Relaxed surfaces of NaMg6AlGe3O14FH (P-1)

Miller indices refer to the conventional cell with roughly a = 5.3 Å, b = 9.2 Å, c = 12.4 Å, alpha = 89.9°, beta = 81.9°, gamma = 90.0°. A slab's termination, or an adsorbate's site, needn't be the most stable one. Unless it was free, the lattice is the bulk crystal's, which may come from another functional.

A (011) slab (4 Al, 4 F, 12 Ge, 4 H, 24 Mg, 4 Na and 56 O atoms), relaxed in r2SCAN:
108
Lattice="5.2681 0 0 -1.7375 15.3066 0 0 0 29.2931" pbc="T T F"
O 3.15 4.222 6.901
O 0.042 6.362 7.678
Mg -0.026 14.548 7.692
Ge 3.758 5.501 7.862
O 1.503 13.453 7.98
O 2.462 0.926 8.078
Mg 3.285 2.747 8.307
O 2.735 6.917 8.273
O 2.009 10.538 8.281
H 1.483 9.79 8.616
Mg 2.291 15.29 8.902
Ge 1.146 6.705 9.002
Ge 1.403 12.04 9.018
O -1.224 14.412 9.193
O 4.844 1.83 9.307
O 4.021 4.5 9.289
Na 3.954 9.435 9.295
O -0.251 11.736 9.493
O 0.773 8.235 9.809
Mg 1.337 0.948 9.861
Mg 0.386 3.619 9.884
O 1.272 5.417 10.195
Al -1.247 12.976 10.244
O 2.384 12.391 10.417
O 2.145 2.73 10.457
F 3.06 0.065 10.608
Mg 3.012 4.577 10.953
Mg 3.924 1.784 11.178
O 2.888 9.32 11.362
Al 1.287 8.596 11.489
F 3.913 6.258 11.552
O 4.812 3.588 11.741
O 0.431 0.847 11.782
O -0.691 13.355 11.879
Mg 0.407 5.499 12.133
O 0.275 9.896 12.17
Mg 1.287 2.632 12.436
Na 1.317 12.153 12.529
O 1.275 7.245 12.582
Ge 3.93 9.554 12.725
Ge -1.263 14.724 12.766
O 2.162 4.5 12.861
O 3.058 1.749 13.033
Mg 2.992 6.405 13.312
O 2.387 14.392 13.422
Mg 3.932 3.567 13.619
O 3.3 10.992 13.611
O 3.909 8.195 13.823
Ge 3.094 0.361 14.07
O -0.479 5.44 14.063
O 0.412 2.713 14.247
O -0.269 14.997 14.219
Mg 0.414 7.312 14.446
H 1.266 9.747 14.37
Mg 1.275 4.468 14.847
H 0.423 2.032 14.923
O 1.278 9.067 15.046
O 0.221 12.09 15.074
O 2.168 6.339 15.23
Ge 3.863 11.418 15.223
O 3.048 3.585 15.47
O 3.658 0.788 15.682
Mg 3.026 8.212 15.674
O 2.832 12.695 15.871
Mg 3.965 5.374 15.981
O 3.899 10.031 16.26
O -0.473 7.28 16.433
Ge 1.215 12.362 16.527
Ge 3.027 2.226 16.568
O 0.414 4.535 16.711
Na -1.365 14.933 16.764
Mg 0.403 9.147 16.858
O 1.414 1.884 17.124
Mg 1.282 6.281 17.16
O 0.643 13.731 17.414
O 1.258 10.933 17.511
O 2.146 8.191 17.553
F 3.044 5.522 17.741
Al 0.402 3.184 17.804
O 4.069 2.46 17.931
Mg 3.033 9.995 18.115
Mg 3.945 7.203 18.34
F 3.897 11.715 18.685
O -0.456 9.05 18.836
O 2.836 14.695 18.876
Al 1.198 14.11 19.049
O 0.418 6.363 19.098
Mg 1.303 8.16 19.409
Mg 0.352 10.832 19.433
O 0.917 3.544 19.485
O 1.941 0.044 19.8
Na 3.003 2.344 19.998
O 2.937 7.279 20.004
O 2.114 9.95 19.986
O 1.176 12.674 20.1
Ge 0.543 5.075 20.292
Ge -1.451 15.046 20.275
Mg 2.929 11.796 20.392
H 0.207 1.99 20.677
O 4.949 1.242 21.012
O 4.223 4.862 21.02
Mg 3.672 9.033 20.986
O -0.773 10.854 21.215
O 3.717 13.633 21.313
Ge 3.199 6.278 21.431
O 1.647 5.418 21.615
Mg -0.022 12.538 21.601
O 3.807 7.558 22.393

A (101) slab (6 Al, 6 F, 18 Ge, 6 H, 36 Mg, 6 Na and 84 O atoms), relaxed in r2SCAN with the first 62 atoms held:
162
Lattice="9.1303 0 0 0.0522 12.8197 0 0 0 29.6352" pbc="T T F"
H 2.271 12.411 11.828
O 5.344 0.427 12.07
O 8.359 0.435 12.078
O 2.305 0.508 12.099
O 6.85 5.038 12.473
O 0.796 5.111 12.494
O 3.81 5.119 12.502
H 6.936 5.955 12.744
O 5.137 10.508 12.949
Mg 2.258 3.825 13.03
Mg 5.344 3.813 13.032
Mg 8.413 3.846 13.032
Al 0.759 6.785 12.958
Ge 3.768 6.785 13.006
O 8.678 10.513 12.991
O 2.342 10.447 13.341
O 0.769 2.417 13.567
O 3.826 2.415 13.552
O 6.845 2.415 13.556
Na 7.023 8.908 13.589
O 2.279 7.258 13.733
Mg 8.386 1.002 14.029
Mg 2.277 1.012 14.066
Mg 5.343 1.029 14.063
O 5.11 7.104 14.134
O 8.554 7.087 14.079
Ge 3.863 10.869 14.109
Ge 0.788 10.836 14.15
O 0.824 12.525 14.604
O 3.894 12.531 14.599
F 6.892 12.658 14.638
F 2.309 4.253 14.997
O 5.307 4.38 15.036
O 8.377 4.386 15.031
Ge 5.339 6.042 15.526
Ge 8.413 6.075 15.485
O 4.091 9.807 15.501
Mg 0.763 3.089 15.606
Mg 3.806 3.062 15.572
Mg 6.872 3.079 15.569
O 0.647 9.824 15.557
O 6.922 9.653 15.902
Na 2.178 8.003 16.046
O 2.304 1.676 16.079
O 5.323 1.676 16.083
O 8.38 1.674 16.068
O 6.859 6.464 16.294
Mg 0.736 0.245 16.603
Mg 3.805 0.278 16.603
Mg 6.891 0.266 16.605
O 0.523 6.398 16.644
Ge 5.433 10.126 16.63
O 4.064 6.403 16.687
Al 8.442 10.126 16.677
H 2.265 10.956 16.891
O 5.391 11.792 17.133
O 8.406 11.8 17.142
O 2.351 11.873 17.162
O 6.844 3.583 17.536
O 0.79 3.656 17.557
O 3.805 3.664 17.565
H 6.93 4.5 17.807
H 6.866 6.552 6.324
O 6.864 5.9 7.021
O 0.807 6.261 7.302
O 3.851 6.279 7.296
O 8.687 12.027 7.802
Mg 2.251 5.012 7.941
Mg 5.398 5.011 7.948
Mg 8.399 5.072 7.945
Al 0.763 7.823 7.889
O 5.19 11.916 7.867
Ge 3.716 7.786 8.014
O 2.276 8.679 8.002
O 2.351 11.858 8.308
O 0.778 3.763 8.543
O 3.824 3.781 8.499
Na 6.989 10.915 8.486
O 6.868 3.721 8.582
O 8.677 8.435 8.914
Ge 0.754 12.254 8.946
Ge 3.936 12.254 8.91
O 4.945 8.448 9.017
Mg 2.292 2.407 9.09
Mg 5.347 2.398 9.071
Mg 8.401 2.398 9.066
O 3.836 1.15 9.476
O 0.784 1.158 9.495
F 6.861 1.252 9.613
F 2.344 5.753 9.824
O 5.33 5.794 9.908
O 8.378 5.804 9.913
Ge 5.358 7.436 10.449
Ge 8.436 7.49 10.374
Mg 3.82 4.478 10.513
Mg 6.885 4.467 10.522
O 0.636 11.315 10.472
O 4.018 11.293 10.492
Mg 0.769 4.506 10.554
O 6.908 11.09 10.866
O 5.325 3.121 11.039
O 8.393 3.119 11.039
O 2.316 3.15 11.024
Na 2.185 9.719 11.05
O 6.88 7.949 11.12
Mg 0.74 1.646 11.528
Mg 3.816 1.679 11.521
O 0.54 7.822 11.536
Ge 5.396 11.578 11.536
Mg 6.892 1.685 11.577
O 4.087 7.823 11.593
Al 8.445 11.582 11.585
O 5.114 9.087 18.042
Mg 2.257 2.406 18.059
Mg 5.333 2.412 18.114
Mg 8.409 2.445 18.107
Al 0.756 5.329 18.05
Ge 3.805 5.333 18.1
O 8.661 9.088 18.1
O 2.321 8.962 18.515
O 6.833 0.941 18.611
O 0.756 0.972 18.596
O 3.824 0.97 18.596
Na 7.016 7.192 18.586
O 2.294 5.821 18.769
O 5.183 5.618 19.143
Mg 2.316 12.444 19.113
Mg 5.381 12.432 19.122
Mg 8.432 12.405 19.081
O 8.565 5.596 19.163
Ge 3.843 9.474 19.186
Ge 0.765 9.421 19.261
O 0.823 11.107 19.722
O 3.871 11.117 19.727
F 6.858 11.158 19.811
F 2.288 2.839 20.022
O 8.365 2.933 20.141
O 5.313 2.941 20.159
Mg 6.857 1.684 20.545
Mg 0.748 1.693 20.569
Mg 3.802 1.693 20.564
O 4.256 8.463 20.618
Ge 5.265 4.657 20.725
Ge 8.447 4.657 20.689
O 0.524 8.476 20.722
O 5.325 0.31 21.136
O 8.371 0.328 21.093
O 2.281 0.371 21.053
Na 2.213 5.996 21.149
O 6.85 5.053 21.327
O 6.925 8.232 21.634
Ge 5.485 9.125 21.621
Al 8.438 9.087 21.746
Mg 0.802 11.839 21.69
Mg 3.803 11.9 21.687
Mg 6.951 11.899 21.694
O 0.514 4.883 21.833
O 4.011 4.995 21.768
O 5.35 10.631 22.34
O 8.394 10.65 22.333
O 2.337 11.011 22.615
H 2.335 10.359 23.311

A (-121) slab (8 Al, 8 F, 24 Ge, 8 H, 48 Mg, 8 Na and 112 O atoms), relaxed in r2SCAN:
216
Lattice="13.9344 0 0 5.3166 13.1336 0 0 0 27.8134" pbc="T T F"
O 6.385 2.074 7.256
O 7.472 9.199 7.44
H 12.632 1.899 7.487
O 4.507 9.323 7.539
Mg 4.873 3.289 7.657
O 9.438 2.196 7.789
O 3.341 4.514 7.773
F 14.048 6.52 7.803
Mg 15.675 5.626 7.931
O 12.432 2.658 8.03
Mg 7.778 3.408 8.048
Al 6.407 0.594 8.053
Na 8.676 10.994 8.153
O 7.075 12.629 8.229
O 6.201 4.655 8.313
Ge 6.125 8.987 8.368
O 10.36 9.494 8.373
Mg 4.589 5.877 8.513
O 2.93 7.141 8.535
Ge 17.135 8.819 8.498
O 13.224 12.991 8.494
Ge 9.344 0.765 8.665
Mg 10.815 3.531 8.67
O 9.121 4.76 8.786
O 10.385 13.047 8.857
O 1.412 2.379 9.024
Mg 7.525 6.1 8.965
O 5.847 7.337 9.02
H 9.097 8.246 9.096
O 13.291 9.822 9.051
Mg 13.7 3.52 9.244
O 16.143 9.976 9.202
Ge 1.475 0.668 9.378
O 12.073 4.934 9.427
Ge 11.665 9.321 9.41
O 4.519 2.576 9.528
Mg 10.478 6.222 9.5
O 8.856 7.422 9.577
Mg 2.767 3.69 9.682
O 10.458 0.191 9.801
O 15.124 5.069 9.791
Mg 13.439 6.446 9.768
O 5.752 10.022 9.809
F 7.473 2.817 9.967
Ge 4.402 0.923 10.128
O 11.797 7.653 10.065
Al 14.623 9.487 10.086
Na 17.868 11.691 10.177
Mg 5.829 4.02 10.31
O 13.966 0.366 10.435
O 4.197 5.354 10.438
O 10.429 2.91 10.599
Mg 16.376 6.581 10.598
O 14.795 7.827 10.588
O 2.809 0.568 10.697
O 8.423 10.444 10.742
Mg 8.842 4.163 10.803
O 11.348 10.378 10.926
O 7.157 5.51 10.954
Mg 5.507 6.875 11.087
Al 10.508 1.302 11.244
O 13.41 3.105 11.199
F 3.802 7.967 11.184
Ge 6.797 9.939 11.226
Mg 11.775 4.345 11.352
O 5.543 0.742 11.49
O 10.108 5.696 11.504
O 14.593 10.603 11.462
Na 12.807 12.179 11.548
Mg 8.491 7.066 11.583
Ge 13.493 1.44 11.75
O 2.522 3.426 11.683
Ge 9.831 10.088 11.73
O 6.826 8.278 11.786
Mg 14.739 4.516 11.926
H 2.438 2.51 11.963
O 13.116 5.859 12.023
O 9.016 0.927 12.116
Mg 11.49 7.208 12.083
O 11.891 0.916 12.215
O 5.518 3.522 12.246
O 9.796 8.455 12.338
O 17.331 10.953 12.31
Mg 3.828 4.768 12.447
H 12.749 9.414 12.442
O 6.211 11.047 12.415
O 16.106 6.097 12.557
Mg 14.424 7.402 12.593
Ge 5.472 1.89 12.829
O 8.462 3.697 12.775
Ge 15.742 10.445 12.756
O 12.778 8.555 12.872
Mg 6.821 4.981 12.999
O 0.656 1.334 13.096
O 5.153 6.292 13.078
O 9.733 11.264 13.065
Mg 3.51 7.632 13.25
Na 7.671 12.792 13.17
Ge 8.491 2.047 13.33
F 11.416 4.021 13.302
O 15.746 8.81 13.377
Al 4.78 10.669 13.369
Mg 9.784 5.168 13.505
O 8.139 6.48 13.628
O 4.025 1.563 13.756
Mg 6.449 7.828 13.785
O 6.861 1.562 13.866
O 14.437 4.113 13.899
O 4.814 9.021 13.914
O 12.39 11.572 13.948
Mg 12.802 5.305 14.028
O 15.226 11.57 14.057
O 11.112 6.653 14.186
Mg 9.467 7.966 14.309
Al 14.471 2.464 14.445
O 3.505 4.323 14.437
F 7.835 9.112 14.512
Ge 10.76 11.087 14.483
Na 11.58 0.342 14.643
Mg 15.741 5.501 14.564
O 9.519 1.87 14.748
O 14.098 6.842 14.736
O 18.595 11.8 14.717
Mg 12.43 8.153 14.815
O 6.473 4.579 14.942
O 10.789 9.437 15.038
Ge 13.779 11.244 14.984
Ge 3.509 2.689 15.057
Mg 4.827 5.732 15.22
O 3.145 7.037 15.256
O 13.04 2.086 15.398
H 6.502 3.72 15.371
Mg 15.423 8.365 15.366
O 1.92 2.18 15.504
O 9.455 4.678 15.476
O 13.733 9.611 15.567
O 7.36 12.217 15.599
Mg 7.761 5.926 15.73
O 10.235 12.207 15.697
O 6.135 7.274 15.791
Mg 4.512 8.617 15.887
H 16.813 10.624 15.851
O 12.425 4.855 16.028
Ge 9.42 3.045 16.083
O 16.729 9.707 16.13
Ge 5.758 11.693 16.064
Mg 10.76 6.068 16.231
Na 6.444 0.954 16.265
O 9.143 7.437 16.309
O 13.708 12.391 16.323
O 4.658 2.53 16.351
Mg 7.476 8.789 16.461
Ge 12.454 3.194 16.587
F 15.449 5.166 16.63
O 5.841 10.028 16.615
Al 8.743 11.832 16.569
Mg 13.744 6.258 16.726
O 7.903 2.755 16.888
O 12.094 7.624 16.86
Mg 10.409 8.971 17.011
O 10.828 2.69 17.071
O 16.442 12.565 17.116
O 4.457 5.307 17.225
Mg 2.875 6.553 17.216
O 8.822 10.224 17.214
O 15.054 7.78 17.375
O 5.285 12.768 17.378
Mg 13.422 9.113 17.504
Na 1.383 1.443 17.637
Al 4.628 3.646 17.727
O 7.454 5.48 17.748
Ge 14.849 12.21 17.685
F 11.778 10.316 17.847
O 13.499 3.112 18.004
Mg 5.812 6.688 18.046
O 4.127 8.065 18.023
O 8.793 12.943 18.012
Mg 16.484 9.443 18.131
O 10.395 5.712 18.236
Mg 8.773 6.912 18.313
O 14.733 10.557 18.286
Ge 7.586 3.812 18.403
O 7.178 8.2 18.386
Ge 17.776 12.465 18.436
O 3.109 3.157 18.612
Mg 5.551 9.614 18.569
H 10.154 4.888 18.717
O 5.96 3.311 18.762
O 13.404 5.796 18.794
Mg 11.726 7.034 18.848
O 17.839 10.755 18.79
O 8.867 0.087 18.956
O 10.13 8.373 19.028
Mg 8.436 9.602 19.143
Ge 9.907 12.369 19.148
O 6.027 0.142 19.32
Ge 2.116 4.315 19.315
O 16.321 5.992 19.279
Mg 14.662 7.257 19.301
O 8.891 3.64 19.44
Ge 13.126 4.146 19.446
O 13.05 8.479 19.501
O 12.176 0.505 19.584
Na 10.575 2.139 19.661
Mg 11.473 9.725 19.766
O 6.819 10.476 19.783
Al 12.844 12.539 19.761
Mg 3.576 7.508 19.882
F 5.203 6.613 20.01
O 15.91 8.62 20.041
O 9.813 10.938 20.024
Mg 14.378 9.844 20.156
O 14.744 3.811 20.275
H 6.619 11.234 20.327
O 11.779 3.935 20.373
O 12.866 11.059 20.558

A (13-1) slab (10 Al, 10 F, 30 Ge, 10 H, 60 Mg, 10 Na and 140 O atoms), relaxed in r2SCAN:
270
Lattice="14.1689 0 0 -6.3919 16.5214 0 0 0 28.9007" pbc="T T F"
O 3.752 1.243 7.29
H 6.005 1.837 7.561
O 6.786 1.647 8.09
F -3.291 9.925 8.162
O -2.177 12.796 8.28
Ge 4.028 0.074 8.441
O 9.118 7.327 8.389
O -0.995 15.518 8.422
Na 2.938 2.986 8.504
O 7.294 4.734 8.5
O 4.126 5.844 8.524
O 0.751 2.876 8.704
O -3.738 15.346 8.804
Mg 10.929 8.142 8.907
Mg -0.437 13.688 8.92
Mg 8.09 2.767 8.958
Mg 9.34 5.448 8.958
O 3.924 8.482 9.014
Mg -1.803 10.864 8.965
Ge -3.44 13.69 8.957
O 6.152 13.932 9.037
Mg 0.706 16.449 8.96
O 13.831 0.144 9.105
Ge 5.779 5.446 9.068
Al 7.76 7.883 9.205
O 10.029 3.579 9.401
O 11.568 6.278 9.444
O 0.132 11.686 9.413
O 8.913 0.752 9.53
Al 3.062 6.966 9.498
O -1.194 8.95 9.49
O 1.327 14.49 9.483
Ge -0.032 1.788 9.693
O 6.408 6.984 9.748
O 1.384 7.611 9.748
Na 7.393 12.177 9.664
Ge 6.464 15.397 9.831
Mg 10.706 1.592 9.921
Mg 12.025 4.355 9.868
Mg -0.633 7.044 9.852
Mg 0.648 9.667 9.858
H 4.599 13.362 9.921
O 3.924 0.954 10.039
O 7.896 9.393 10.032
Mg 1.915 12.585 9.973
O -4.519 12.836 9.98
Mg 3.137 15.341 9.976
O 12.544 2.435 10.254
O 5.215 4.279 10.287
Ge 3.853 9.603 10.253
O 3.701 13.391 10.321
O 4.947 16.19 10.339
F -0.348 5.17 10.411
O 2.465 10.575 10.39
F -1.028 13.838 10.835
O 10.46 8.5 10.915
O -2.345 11.207 10.876
O 6.533 0.168 10.959
O 7.736 2.939 10.985
O 9.11 5.749 10.952
O 3.545 6.601 11.196
O 0.929 1.449 11.253
H 8.262 6.011 11.318
O 5.159 9.737 11.306
Ge 4.961 0.774 11.42
Mg 10.954 6.56 11.412
Mg -1.86 9.302 11.431
Ge 8.98 9.286 11.404
Al -3.796 11.992 11.401
Mg -0.557 11.974 11.437
O 7.395 14.979 11.357
Mg 8.325 1.017 11.483
Ge 6.211 3.584 11.507
Mg 9.578 3.804 11.452
Mg 0.682 14.784 11.506
O 2.416 3.95 11.614
O 6.391 12.252 11.707
O 10.234 1.875 11.941
O 11.541 4.601 11.92
O -1.208 7.336 11.938
O 0.143 9.995 11.912
O 1.349 12.785 11.939
Na -4.475 15.675 11.948
Na 5.755 7.353 11.978
O 2.616 15.572 11.967
O 9.23 10.845 12.094
O 5.234 2.342 12.268
Mg 12.192 2.615 12.325
Ge 1.331 2.759 12.329
Ge 2.713 5.542 12.288
Mg -0.667 5.382 12.37
Mg 3.313 13.582 12.401
Ge 6.633 13.818 12.447
Mg 4.526 16.382 12.392
Mg 0.661 8.106 12.476
Mg 1.984 10.895 12.488
Al 5.363 11.081 12.476
H 13.449 0.346 12.571
O 6.583 4.962 12.585
O 8.158 8.217 12.587
O -3.593 13.213 12.622
O -2.232 16.311 12.599
O 12.652 0.761 12.915
O -0.159 3.497 12.873
O 1.204 6.212 12.875
O 3.801 11.66 12.939
O 5.076 14.465 12.931
F 2.428 8.953 12.952
F 7.987 1.22 13.436
O -2.274 9.498 13.427
O -1.037 12.23 13.437
O 0.213 15.005 13.435
O 9.162 4.047 13.465
O 10.499 6.785 13.457
O 3.753 5.272 13.724
O 2.19 2.175 13.777
H -3.043 9.974 13.751
O 6.234 10.309 13.794
O 7.682 13.564 13.801
Mg 11.007 4.841 13.929
Mg 9.71 2.083 13.991
Ge 7.639 4.703 13.98
Ge 9.009 7.513 13.963
Mg -1.844 7.619 13.98
Mg -0.514 10.352 14.017
Ge -2.539 12.973 13.975
Mg 0.746 13.142 13.999
Al -1.303 15.686 13.956
Mg 2.011 15.821 13.972
O -5.283 16.084 14.1
O 5.127 7.698 14.236
Na 8.411 11.431 14.329
O 10.335 0.146 14.448
O 11.631 2.928 14.431
O -1.246 5.66 14.425
O 0.109 8.363 14.476
O 1.401 11.095 14.47
O 2.697 13.877 14.452
Na 4.621 2.592 14.571
O 7.906 6.325 14.665
O -2.246 14.46 14.801
Mg 12.286 0.88 14.902
Ge 1.402 1.05 14.926
Mg -0.623 3.671 14.884
Mg 0.707 6.403 14.921
Ge 4.023 6.51 14.938
Ge 5.393 9.32 14.921
Mg 3.322 11.94 14.91
Mg 4.629 14.723 14.929
Al 7.943 14.859 14.945
Mg 2.025 9.182 14.971
O 5.35 0.459 15.1
O 6.798 3.714 15.107
H 1.906 4.049 15.15
O -3.327 11.848 15.124
O 9.279 8.75 15.177
O 2.533 7.238 15.444
O 3.87 9.976 15.436
O -0.1 1.793 15.464
O 1.137 4.525 15.474
F 5.045 12.803 15.465
O 6.427 15.539 15.466
F 10.604 5.07 15.949
O 9.231 2.363 15.961
O -2.341 7.81 16.026
O -0.977 10.526 16.028
O 0.38 13.262 15.986
O 1.564 16.079 15.97
O 2.456 0.81 16.279
O 4.874 5.806 16.313
O 6.449 9.061 16.316
H -0.417 13.677 16.33
O -5.296 14.233 16.302
Al 7.669 2.941 16.425
Mg 11.048 3.128 16.413
Mg -1.797 5.917 16.425
Ge 6.4 0.205 16.454
Mg 9.719 0.441 16.5
Mg -0.47 8.641 16.531
Mg 2.114 14.162 16.508
Ge 10.319 8.481 16.613
Ge -2.468 11.264 16.572
Mg 0.84 11.407 16.575
O 7.798 11.681 16.633
O 3.802 3.178 16.806
Na 7.277 6.67 16.923
O 4.025 14.972 16.934
O 11.683 1.238 16.962
O -1.28 4.027 16.989
O 0.071 6.687 16.963
O 1.491 9.422 16.981
O 2.798 12.148 16.959
Na -3.053 14.869 16.953
O 6.641 1.771 17.194
O -3.552 10.072 17.287
Mg 3.454 10.219 17.448
Ge 6.821 10.439 17.393
Mg 4.707 13.006 17.417
Mg 5.958 15.76 17.394
Mg -0.58 2.049 17.463
Al 2.66 2.031 17.5
Mg 0.723 4.721 17.47
Ge 4.052 4.736 17.497
Mg 2.078 7.462 17.488
Ge 8.071 13.249 17.481
O -0.754 15.565 17.544
O 7.873 4.286 17.594
H 4.77 8.012 17.583
O -2.066 12.574 17.647
O 9.487 7.422 17.705
O 3.922 8.273 17.948
O 5.296 11.084 17.916
O 6.499 13.855 17.942
O 1.208 2.816 18.025
O 2.572 5.523 17.986
F 14.06 0.185 18.066
O 10.567 3.448 18.511
F -0.788 8.852 18.49
O 9.331 0.632 18.58
Ge 9.179 4.42 18.648
O 7.817 9.743 18.613
O 0.488 11.588 18.646
O 1.693 14.354 18.562
O 3.382 1.187 18.921
Mg 11.117 1.438 18.928
O 5.136 4.63 18.868
O 9.108 13.069 18.861
Mg 3.503 15.203 18.925
H 8.433 0.661 18.98
Mg 12.384 4.356 19.043
Mg -0.504 6.979 19.049
Mg 1.007 9.668 19.033
Mg 2.326 12.43 18.979
Ge 0.177 15.147 19.07
Na 5.639 1.845 19.237
O 11.648 6.412 19.153
O 6.624 7.039 19.153
Ge -1.104 12.235 19.208
O 0.057 5.073 19.41
Al 9.97 7.057 19.403
O 4.119 13.271 19.371
O 5.313 16.054 19.418
O 12.9 2.336 19.488
O 1.464 7.744 19.457
O 3.003 10.444 19.5
Al 5.272 6.14 19.696
Ge 7.254 8.577 19.833
O -0.799 13.879 19.796
O 6.88 0.09 19.864
Ge 2.303 0.333 19.944
Mg 0.667 3.159 19.935
O 9.108 5.541 19.886
Mg 3.692 8.575 19.943
Mg 4.942 11.256 19.942
Mg 5.934 14.096 19.941
Mg 13.469 0.335 19.981
Mg 2.103 5.881 19.994
O -3.791 15.198 20.097
O -1.888 11.147 20.197
O 8.906 8.179 20.377
O 5.738 9.289 20.401
Na -4.075 11.037 20.397
O 3.914 6.696 20.511
Ge -5.165 13.949 20.46
O 7.635 15.026 20.479
O 1.04 1.226 20.62
F 2.154 4.098 20.738
O 6.246 12.376 20.811
H 7.027 12.186 21.34
O -4.889 12.78 21.611

A (110) slab (6 Al, 6 F, 18 Ge, 6 H, 36 Mg, 6 Na and 84 O atoms), relaxed in r2SCAN:
162
Lattice="10.5459 0 0 -0.8228 12.4146 0 0 0 28.7133" pbc="T T F"
O 5.841 2.172 7.524
H 2.544 10.155 7.615
Na 3.997 0.889 7.76
O 2.753 9.235 7.841
O 1.36 11.872 7.823
F 7.996 9.144 7.892
Mg 6.376 8.303 8.335
Mg 1.09 8.359 8.283
O 6.882 4.846 8.542
O 4.819 7.162 8.475
O 10.069 7.164 8.459
O 1.505 4.895 8.56
Mg 8.482 5.979 8.632
Ge 6.664 3.089 8.658
Mg 3.247 6.041 8.652
O 8.369 2.525 9.005
O 3.087 2.491 9.247
Ge 0.497 11.436 9.192
Ge 1.662 3.4 9.319
Mg 9.096 8.62 9.497
Mg 3.826 8.652 9.472
O 0.303 9.689 9.511
O 5.645 9.678 9.516
O 9.402 12.072 9.465
O 4.031 12.069 9.562
Al 5.568 11.352 9.709
O 2.168 7.345 9.78
O 7.464 7.327 9.81
Mg 5.775 6.026 9.89
Mg 0.455 6.217 9.963
O 3.988 4.99 10.116
O 9.37 5.01 10.145
O 0.39 2.649 10.193
O 5.901 2.853 10.297
Ge 9.239 3.278 10.273
Al 4.234 3.282 10.403
O 6.795 12.215 10.5
O 1.317 12.082 10.703
Ge 8.392 11.553 10.775
Ge 2.984 11.576 10.893
O 3.045 9.822 11.004
O 8.289 9.82 10.996
Mg 1.276 8.748 11.183
Mg 6.538 8.673 11.182
O -0.425 7.5 11.376
O 4.841 7.532 11.391
H 6.601 4.351 11.53
F 1.382 5.334 11.523
Mg 3.168 6.334 11.491
Mg 8.392 6.33 11.517
O 6.657 5.311 11.606
O 3.472 2.838 11.924
O 8.672 2.847 11.888
Na 6.523 1.379 12.068
Na 1.435 1.438 12.228
O 3.703 12.322 12.285
O 8.978 12.326 12.271
H 0.489 10.864 12.392
O 0.426 9.924 12.579
F 5.731 9.882 12.559
Mg 3.937 8.909 12.692
Mg 9.241 8.896 12.665
O 2.221 7.688 12.823
O 7.5 7.708 12.844
Mg 0.497 6.506 13.021
Mg 5.734 6.493 12.982
O 3.993 5.398 13.132
O 9.273 5.397 13.14
Ge 9.315 3.668 13.329
Ge 3.969 3.667 13.364
O 0.353 3.064 13.638
O 5.638 3.099 13.665
Al 3.099 11.881 13.872
Ge 8.344 11.878 13.853
O 2.286 0.115 13.99
O 7.563 0.172 14.044
O 3.112 10.157 14.088
O 8.324 10.158 14.053
Mg 1.363 9.111 14.199
Mg 6.59 9.056 14.203
O -0.426 7.89 14.352
O 4.877 7.876 14.361
Mg 3.088 6.655 14.514
Mg 8.407 6.709 14.51
O 1.338 5.608 14.626
O 2.988 3.236 14.724
O 8.256 3.179 14.67
O 6.672 5.608 14.66
Al 1.351 3.885 14.842
Ge 6.652 3.888 14.861
O 10.181 0.251 15.048
O 4.92 0.287 15.076
Ge 0.481 12.099 15.349
Ge 5.681 12.097 15.384
O 0.457 10.367 15.582
O 5.724 10.368 15.573
Mg 3.953 9.259 15.693
Mg 9.262 9.272 15.731
O 2.229 8.077 15.891
O 7.496 8.057 15.87
Mg 0.514 6.856 16.022
Mg 5.756 6.869 16.049
O 4.025 5.841 16.134
F 9.266 5.883 16.154
H 3.962 4.901 16.321
O 0.747 3.443 16.428
O 6.019 3.44 16.442
Na 3.839 1.913 16.486
Na 9.296 1.972 16.645
O 1.801 0.513 16.789
O 7.147 0.504 16.825
O 8.339 10.454 17.107
Mg 1.283 9.431 17.222
Mg 6.605 9.436 17.196
F 3.069 10.432 17.19
H 8.396 11.415 17.183
O -0.39 8.233 17.322
O 4.876 8.265 17.338
Mg 3.175 7.017 17.53
Mg 8.458 7.092 17.531
O 1.405 5.944 17.709
O 6.708 5.945 17.718
Ge 1.466 4.189 17.82
Ge 6.605 4.212 17.938
O 3.134 3.684 18.011
O 8.201 3.55 18.214
Al 1.039 0.069 18.31
Ge 6.58 0.073 18.44
O 9.918 0.497 18.416
O 4.884 0.702 18.52
O 0.463 10.776 18.598
O 5.626 10.755 18.568
Mg 3.995 9.548 18.75
Mg 9.221 9.74 18.823
O 2.283 8.42 18.934
O 7.532 8.438 18.903
Al 9.429 4.414 19.004
O 0.419 3.696 19.152
O 5.595 3.694 19.248
O 4.148 6.076 19.203
O 9.352 6.088 19.197
Mg 0.624 7.114 19.241
Mg 5.9 7.145 19.216
Ge 2.788 12.365 19.395
O 2.186 0.859 19.466
Ge 3.953 4.329 19.522
O 7.451 0.826 19.708
Ge 9.155 0.262 20.055
Mg 1.203 9.724 20.061
Mg 6.514 9.786 20.082
O -0.368 8.603 20.238
O 2.946 10.87 20.154
O 8.114 10.919 20.171
O 4.928 8.601 20.254
Mg 3.361 7.407 20.43
Mg 8.62 7.462 20.378
F 7 6.622 20.821
O 3.091 3.894 20.89
O 1.698 6.53 20.872
Na 1.276 2.461 20.953
H 1.907 5.611 21.099
O 9.978 1.179 21.189
